Relaxed structures from a DFT study of Ir(cod) adsorbed on Ir(211)

They can include metastable forms and reference structures, such as a clean host or a free molecule. Learned potentials proposed many of the starting structures, and made any amorphous part.

A slab (C8H12Ir73), relaxed in rev-vdW-DF2 with the first 36 atoms held:
93
Lattice="10.5678 0 0 -2.1136 10.3543 0 0 0 27.5" pbc="T T F"
Ir 9.511 0.863 6
Ir 7.397 2.589 6
Ir 5.284 4.314 6
Ir 3.17 6.04 6
Ir 1.057 7.766 6
Ir -1.057 9.492 6
Ir 3.523 0 6.788
Ir 1.409 1.726 6.788
Ir -0.705 3.451 6.788
Ir 7.75 5.177 6.788
Ir 5.636 6.903 6.788
Ir 3.523 8.629 6.788
Ir 5.988 0.863 7.575
Ir 3.875 2.589 7.575
Ir 1.761 4.314 7.575
Ir -0.352 6.04 7.575
Ir 8.102 7.766 7.575
Ir 5.988 9.492 7.575
Ir 0 0 8.363
Ir 8.454 1.726 8.363
Ir 6.341 3.451 8.363
Ir 4.227 5.177 8.363
Ir 2.114 6.903 8.363
Ir 0 8.629 8.363
Ir 2.466 0.863 9.151
Ir 0.352 2.589 9.151
Ir 8.806 4.314 9.151
Ir 6.693 6.04 9.151
Ir 4.579 7.766 9.151
Ir 2.466 9.492 9.151
Ir 7.045 0 9.938
Ir 4.932 1.726 9.938
Ir 2.818 3.451 9.938
Ir 0.705 5.177 9.938
Ir -1.409 6.903 9.938
Ir 7.045 8.629 9.938
Ir 9.501 0.854 10.711
Ir 7.386 2.567 10.715
Ir 5.272 4.295 10.718
Ir 3.152 6.022 10.716
Ir 1.033 7.748 10.707
Ir -1.07 9.475 10.715
Ir 1.391 1.705 11.458
Ir 9.851 3.43 11.463
Ir 7.74 5.152 11.456
Ir 5.609 6.88 11.469
Ir 3.501 8.598 11.473
Ir 1.387 10.334 11.465
Ir 5.998 9.5 12.248
Ir 5.99 0.867 12.262
Ir 3.875 2.6 12.262
Ir 1.761 4.305 12.257
Ir -0.332 6.023 12.286
Ir 8.114 7.779 12.259
Ir 0.007 0.001 13.148
Ir 6.334 3.449 13.126
Ir 4.262 5.157 13.114
Ir 2.115 6.927 13.131
Ir 0.004 8.627 13.128
Ir 8.46 1.73 13.158
Ir 2.457 0.866 13.779
Ir 0.335 2.568 13.775
Ir 8.782 4.301 13.776
Ir 6.711 6.03 13.78
Ir 4.561 7.744 13.849
Ir 2.45 9.497 13.793
Ir 4.887 1.652 14.504
Ir 9.083 6.848 14.505
Ir 6.985 8.552 14.5
Ir 4.868 10.284 14.502
Ir 2.778 3.37 14.614
Ir 0.65 5.195 14.566
Ir 3.045 5.979 15.342
H 5.618 5.802 16.211
H 5.281 3.473 16.4
H 0.597 4.771 16.35
C 2.314 3.529 16.687
C 1.747 4.929 16.674
C 4.701 5.478 16.724
H 1.538 2.77 16.889
H 4.279 7.541 17.11
C 4.792 4.057 17.21
C 3.894 6.524 17.253
C 3.505 3.324 17.615
H 3.729 2.246 17.657
H 0.894 6.585 17.729
C 1.584 5.757 17.956
H 5.508 4.031 18.056
C 2.934 6.334 18.419
H 3.202 3.611 18.64
H 1.11 5.147 18.748
H 2.766 7.304 18.909
H 3.403 5.681 19.173

A slab (C8H12Ir73), relaxed in rev-vdW-DF2 with the first 36 atoms held:
93
Lattice="10.5678 0 0 -2.1136 10.3543 0 0 0 27.5" pbc="T T F"
Ir 9.511 0.863 6
Ir 7.397 2.589 6
Ir 5.284 4.314 6
Ir 3.17 6.04 6
Ir 1.057 7.766 6
Ir -1.057 9.492 6
Ir 3.523 0 6.788
Ir 1.409 1.726 6.788
Ir -0.705 3.451 6.788
Ir 7.75 5.177 6.788
Ir 5.636 6.903 6.788
Ir 3.523 8.629 6.788
Ir 5.988 0.863 7.575
Ir 3.875 2.589 7.575
Ir 1.761 4.314 7.575
Ir -0.352 6.04 7.575
Ir 8.102 7.766 7.575
Ir 5.988 9.492 7.575
Ir 0 0 8.363
Ir 8.454 1.726 8.363
Ir 6.341 3.451 8.363
Ir 4.227 5.177 8.363
Ir 2.114 6.903 8.363
Ir 0 8.629 8.363
Ir 2.466 0.863 9.151
Ir 0.352 2.589 9.151
Ir 8.806 4.314 9.151
Ir 6.693 6.04 9.151
Ir 4.579 7.766 9.151
Ir 2.466 9.492 9.151
Ir 7.045 0 9.938
Ir 4.932 1.726 9.938
Ir 2.818 3.451 9.938
Ir 0.705 5.177 9.938
Ir -1.409 6.903 9.938
Ir 7.045 8.629 9.938
Ir 9.488 0.854 10.699
Ir 7.379 2.573 10.718
Ir 5.275 4.303 10.712
Ir 3.159 6.02 10.717
Ir 1.052 7.741 10.7
Ir -1.074 9.475 10.724
Ir 1.387 1.691 11.47
Ir 9.841 3.43 11.454
Ir 7.729 5.151 11.459
Ir 5.616 6.878 11.458
Ir 3.507 8.602 11.455
Ir 1.378 10.325 11.47
Ir 8.102 7.76 12.244
Ir 5.991 0.872 12.254
Ir 3.879 2.592 12.252
Ir 1.771 4.318 12.254
Ir -0.356 6.054 12.263
Ir 6.006 9.494 12.262
Ir 8.456 1.718 13.131
Ir 2.105 6.903 13.133
Ir 0.016 8.626 13.145
Ir 10.56 0.024 13.172
Ir 6.342 3.452 13.154
Ir 4.229 5.179 13.15
Ir 2.457 0.838 13.839
Ir 0.329 2.604 13.782
Ir 8.798 4.299 13.78
Ir 6.685 6.029 13.779
Ir 4.566 7.752 13.781
Ir 2.483 9.471 13.782
Ir 4.877 1.65 14.503
Ir 2.758 3.38 14.5
Ir 0.655 5.102 14.498
Ir 9.112 6.849 14.526
Ir 6.994 8.556 14.519
Ir 4.87 10.285 14.498
Ir -1.104 9.435 15.401
H 1.302 8.446 16.242
H 0.662 1.603 16.317
H 9.279 0.264 16.436
H -0.541 7.059 16.76
C 0.488 8.928 16.8
C 0.765 0.672 16.889
C 8.061 10.207 16.923
H 3.759 0.333 17.007
C -0.639 8.109 17.098
H 6.967 8.517 17.602
C 0.909 10.128 17.612
C 1.845 0.701 17.958
C 7.781 9.161 17.976
H 2.215 1.734 18.052
C -1.559 8.291 18.296
H 1.442 9.801 18.526
H 8.671 7.301 18.636
H 1.409 0.439 18.935
H 7.392 9.648 18.891
H -0.982 8.72 19.13

A slab (C8H12Ir73), relaxed in rev-vdW-DF2 with the first 36 atoms held:
93
Lattice="10.5678 0 0 -2.1136 10.3543 0 0 0 27.5" pbc="T T F"
Ir 9.511 0.863 6
Ir 7.397 2.589 6
Ir 5.284 4.314 6
Ir 3.17 6.04 6
Ir 1.057 7.766 6
Ir -1.057 9.492 6
Ir 3.523 0 6.788
Ir 1.409 1.726 6.788
Ir -0.705 3.451 6.788
Ir 7.75 5.177 6.788
Ir 5.636 6.903 6.788
Ir 3.523 8.629 6.788
Ir 5.988 0.863 7.575
Ir 3.875 2.589 7.575
Ir 1.761 4.314 7.575
Ir -0.352 6.04 7.575
Ir 8.102 7.766 7.575
Ir 5.988 9.492 7.575
Ir 0 0 8.363
Ir 8.454 1.726 8.363
Ir 6.341 3.451 8.363
Ir 4.227 5.177 8.363
Ir 2.114 6.903 8.363
Ir 0 8.629 8.363
Ir 2.466 0.863 9.151
Ir 0.352 2.589 9.151
Ir 8.806 4.314 9.151
Ir 6.693 6.04 9.151
Ir 4.579 7.766 9.151
Ir 2.466 9.492 9.151
Ir 7.045 0 9.938
Ir 4.932 1.726 9.938
Ir 2.818 3.451 9.938
Ir 0.705 5.177 9.938
Ir -1.409 6.903 9.938
Ir 7.045 8.629 9.938
Ir 9.492 0.847 10.718
Ir 7.389 2.577 10.712
Ir 5.273 4.294 10.717
Ir 3.165 6.015 10.7
Ir 1.04 7.748 10.724
Ir -1.08 9.482 10.699
Ir 1.387 1.704 11.455
Ir 9.843 3.426 11.459
Ir 7.729 5.152 11.458
Ir 5.62 6.876 11.455
Ir 3.492 8.599 11.469
Ir 1.387 10.319 11.47
Ir -0.353 6.035 12.244
Ir 5.992 0.866 12.251
Ir 3.885 2.592 12.254
Ir 1.759 4.329 12.262
Ir 8.119 7.769 12.262
Ir 5.99 9.5 12.254
Ir 4.219 5.178 13.133
Ir 2.131 6.9 13.149
Ir -2.111 10.347 13.131
Ir 8.456 1.727 13.153
Ir 6.343 3.453 13.15
Ir -0.009 8.651 13.169
Ir 2.443 0.878 13.783
Ir 0.344 2.574 13.78
Ir 8.8 4.304 13.779
Ir 6.679 6.027 13.78
Ir 4.596 7.745 13.781
Ir 2.454 9.469 13.838
Ir 4.872 1.656 14.5
Ir 2.768 3.377 14.499
Ir 0.656 5.122 14.526
Ir 9.109 6.83 14.52
Ir 6.982 8.56 14.499
Ir 4.876 10.28 14.502
Ir 1.016 7.712 15.399
H 3.494 6.905 16.217
H 0.486 10.201 16.31
H -1.359 8.723 16.475
H 1.762 5.382 16.747
C 2.651 7.322 16.785
C -0.423 8.376 16.94
C 0.669 9.281 16.883
H 3.687 9.155 16.988
C 1.595 6.418 17.093
H 9.189 6.611 17.64
C 2.991 8.549 17.595
C 1.754 9.397 17.942
H 4.164 0.1 18.022
C -0.61 7.315 18
C 0.683 6.538 18.305
H 3.544 8.26 18.509
H 0.422 5.528 18.654
H -1.02 7.776 18.92
H 1.344 9.115 18.924
H 1.24 7.014 19.127

A slab (C8H12Ir73), relaxed in rev-vdW-DF2 with the first 36 atoms held:
93
Lattice="10.5678 0 0 -2.1136 10.3543 0 0 0 27.5" pbc="T T F"
Ir 9.511 0.863 6
Ir 7.397 2.589 6
Ir 5.284 4.314 6
Ir 3.17 6.04 6
Ir 1.057 7.766 6
Ir -1.057 9.492 6
Ir 3.523 0 6.788
Ir 1.409 1.726 6.788
Ir -0.705 3.451 6.788
Ir 7.75 5.177 6.788
Ir 5.636 6.903 6.788
Ir 3.523 8.629 6.788
Ir 5.988 0.863 7.575
Ir 3.875 2.589 7.575
Ir 1.761 4.314 7.575
Ir -0.352 6.04 7.575
Ir 8.102 7.766 7.575
Ir 5.988 9.492 7.575
Ir 0 0 8.363
Ir 8.454 1.726 8.363
Ir 6.341 3.451 8.363
Ir 4.227 5.177 8.363
Ir 2.114 6.903 8.363
Ir 0 8.629 8.363
Ir 2.466 0.863 9.151
Ir 0.352 2.589 9.151
Ir 8.806 4.314 9.151
Ir 6.693 6.04 9.151
Ir 4.579 7.766 9.151
Ir 2.466 9.492 9.151
Ir 7.045 0 9.938
Ir 4.932 1.726 9.938
Ir 2.818 3.451 9.938
Ir 0.705 5.177 9.938
Ir -1.409 6.903 9.938
Ir 7.045 8.629 9.938
Ir 9.5 0.848 10.714
Ir 7.386 2.57 10.718
Ir 5.276 4.291 10.704
Ir 3.159 6.02 10.717
Ir 1.032 7.756 10.701
Ir -1.082 9.479 10.71
Ir 1.385 1.707 11.462
Ir 9.845 3.426 11.456
Ir 7.73 5.153 11.462
Ir 5.609 6.881 11.473
Ir 3.503 8.595 11.472
Ir 1.385 10.337 11.457
Ir 6.004 0.872 12.253
Ir 3.865 2.601 12.257
Ir 1.753 4.317 12.251
Ir -0.343 6.042 12.265
Ir 8.113 7.766 12.285
Ir 5.991 9.496 12.257
Ir 6.337 3.449 13.132
Ir 4.258 5.17 13.142
Ir 2.114 6.913 13.105
Ir 0.009 8.628 13.101
Ir 0.004 0.003 13.153
Ir 8.457 1.729 13.154
Ir 2.454 0.851 13.782
Ir 0.344 2.585 13.787
Ir 8.795 4.292 13.776
Ir 6.688 6.026 13.784
Ir 2.446 9.518 13.775
Ir 4.552 7.749 13.876
Ir 4.874 1.662 14.498
Ir 2.802 3.405 14.512
Ir 9.081 6.855 14.524
Ir 6.976 8.559 14.51
Ir 4.859 10.291 14.505
Ir 0.61 5.157 14.579
Ir 3.075 5.91 15.37
H 1.434 8.028 15.606
C 1.678 7.226 16.323
C 0.524 6.274 16.398
H -0.466 6.882 16.369
H 3.6 3.74 16.989
H 1.282 3.415 17.194
C 3.003 4.651 17.158
H 2.874 8.726 17.215
C 3.755 5.837 17.421
H 4.846 5.751 17.358
C 0.493 5.377 17.63
C 2.285 7.864 17.569
C 1.626 4.324 17.714
H -0.469 4.843 17.674
H 1.485 8.276 18.215
C 3.212 6.917 18.342
H 0.522 6.035 18.519
H 1.752 4.037 18.777
H 4.048 7.481 18.781
H 2.682 6.438 19.183

A slab (C8H12Ir73), relaxed in rev-vdW-DF2 with the first 36 atoms held:
93
Lattice="10.5678 0 0 -2.1136 10.3543 0 0 0 27.5" pbc="T T F"
Ir 9.511 0.863 6
Ir 7.397 2.589 6
Ir 5.284 4.314 6
Ir 3.17 6.04 6
Ir 1.057 7.766 6
Ir -1.057 9.492 6
Ir 3.523 0 6.788
Ir 1.409 1.726 6.788
Ir -0.705 3.451 6.788
Ir 7.75 5.177 6.788
Ir 5.636 6.903 6.788
Ir 3.523 8.629 6.788
Ir 5.988 0.863 7.575
Ir 3.875 2.589 7.575
Ir 1.761 4.314 7.575
Ir -0.352 6.04 7.575
Ir 8.102 7.766 7.575
Ir 5.988 9.492 7.575
Ir 0 0 8.363
Ir 8.454 1.726 8.363
Ir 6.341 3.451 8.363
Ir 4.227 5.177 8.363
Ir 2.114 6.903 8.363
Ir 0 8.629 8.363
Ir 2.466 0.863 9.151
Ir 0.352 2.589 9.151
Ir 8.806 4.314 9.151
Ir 6.693 6.04 9.151
Ir 4.579 7.766 9.151
Ir 2.466 9.492 9.151
Ir 7.045 0 9.938
Ir 4.932 1.726 9.938
Ir 2.818 3.451 9.938
Ir 0.705 5.177 9.938
Ir -1.409 6.903 9.938
Ir 7.045 8.629 9.938
Ir 9.492 0.847 10.715
Ir 7.39 2.576 10.711
Ir 5.271 4.298 10.715
Ir 3.158 6.013 10.707
Ir 1.043 7.744 10.716
Ir -1.073 9.476 10.717
Ir 1.387 1.711 11.457
Ir 9.845 3.435 11.463
Ir 7.733 5.156 11.458
Ir 5.621 6.877 11.465
Ir 3.497 8.602 11.473
Ir 1.392 10.323 11.469
Ir 5.994 0.874 12.248
Ir 3.886 2.603 12.259
Ir 1.741 4.331 12.286
Ir -0.361 6.038 12.257
Ir 8.113 7.768 12.261
Ir 5.992 9.493 12.262
Ir 6.34 3.458 13.148
Ir 4.225 5.181 13.128
Ir 2.137 6.909 13.131
Ir -0.027 8.659 13.114
Ir 8.454 10.347 13.125
Ir 8.458 1.732 13.158
Ir 2.453 0.878 13.78
Ir 0.345 2.562 13.777
Ir 8.79 4.293 13.775
Ir 6.697 6.032 13.779
Ir 4.588 7.752 13.793
Ir 2.448 9.469 13.849
Ir 4.869 1.652 14.5
Ir 2.779 3.366 14.505
Ir 6.982 8.569 14.504
Ir 4.876 10.277 14.502
Ir 0.733 5.127 14.567
Ir 9.086 6.847 14.613
Ir 1.021 7.631 15.343
H 0.329 10.116 16.211
H 0.327 4.99 16.351
H -1.884 9.32 16.401
C 0.25 6.149 16.674
C -1.235 6.424 16.686
C 0.197 9.153 16.726
H 8.744 5.512 16.887
H 2.302 9.153 17.111
C -1.215 8.957 17.211
C 1.382 8.573 17.254
C 8.893 7.55 17.615
H 2.04 5.644 17.734
H 7.792 7.552 17.658
C 1.092 6.156 17.958
H -1.383 9.653 18.058
C 1.389 7.595 18.42
H -1.332 7.308 18.639
H 0.587 5.573 18.751
H 2.373 7.623 18.91
H 0.656 7.924 19.174
